Relaxed crystal structures

CsMnO4 (F-43m), relaxed in r2SCAN:
{"group": "F-43m", "cell": {"a": 7.922}, "sites": [["Cs", "4b", 0.5, 0.5, 0.5], ["Mn", "4a", 0, 0, 0], ["O", "16e", 0.1163, 0.1163, 0.1163]]}

BiMn2O6 (P-31m), relaxed in r2SCAN+U:
{"group": "P-31m", "cell": {"a": 4.954, "c": 4.715}, "sites": [["Bi", "1a", 0, 0, 0], ["Mn", "2d", "1/3", "2/3", 0.5], ["O", "6k", 0.3702, 0, 0.2791]]}

LaMn2O6 (P-31m), relaxed in r2SCAN+U:
{"group": "P-31m", "cell": {"a": 4.942, "c": 5.196}, "sites": [["La", "1a", 0, 0, 0], ["Mn", "2d", "1/3", "2/3", 0.5], ["O", "6k", 0.3792, 0, 0.2966]]}

BiMn2O6 (C2/m), relaxed in r2SCAN+U:
{"group": "C2/m", "cell": {"a": 9.426, "b": 3.683, "c": 6.809, "beta": 117.51}, "sites": [["Bi", "2a", 0, 0, 0], ["Mn", "4i", 0.8281, 0, 0.412], ["O", "4i", 0.9806, 0, 0.3131], ["O", "4i", 0.6566, 0, 0.1255], ["O", "4i", 0.2941, 0, 0.424]]}
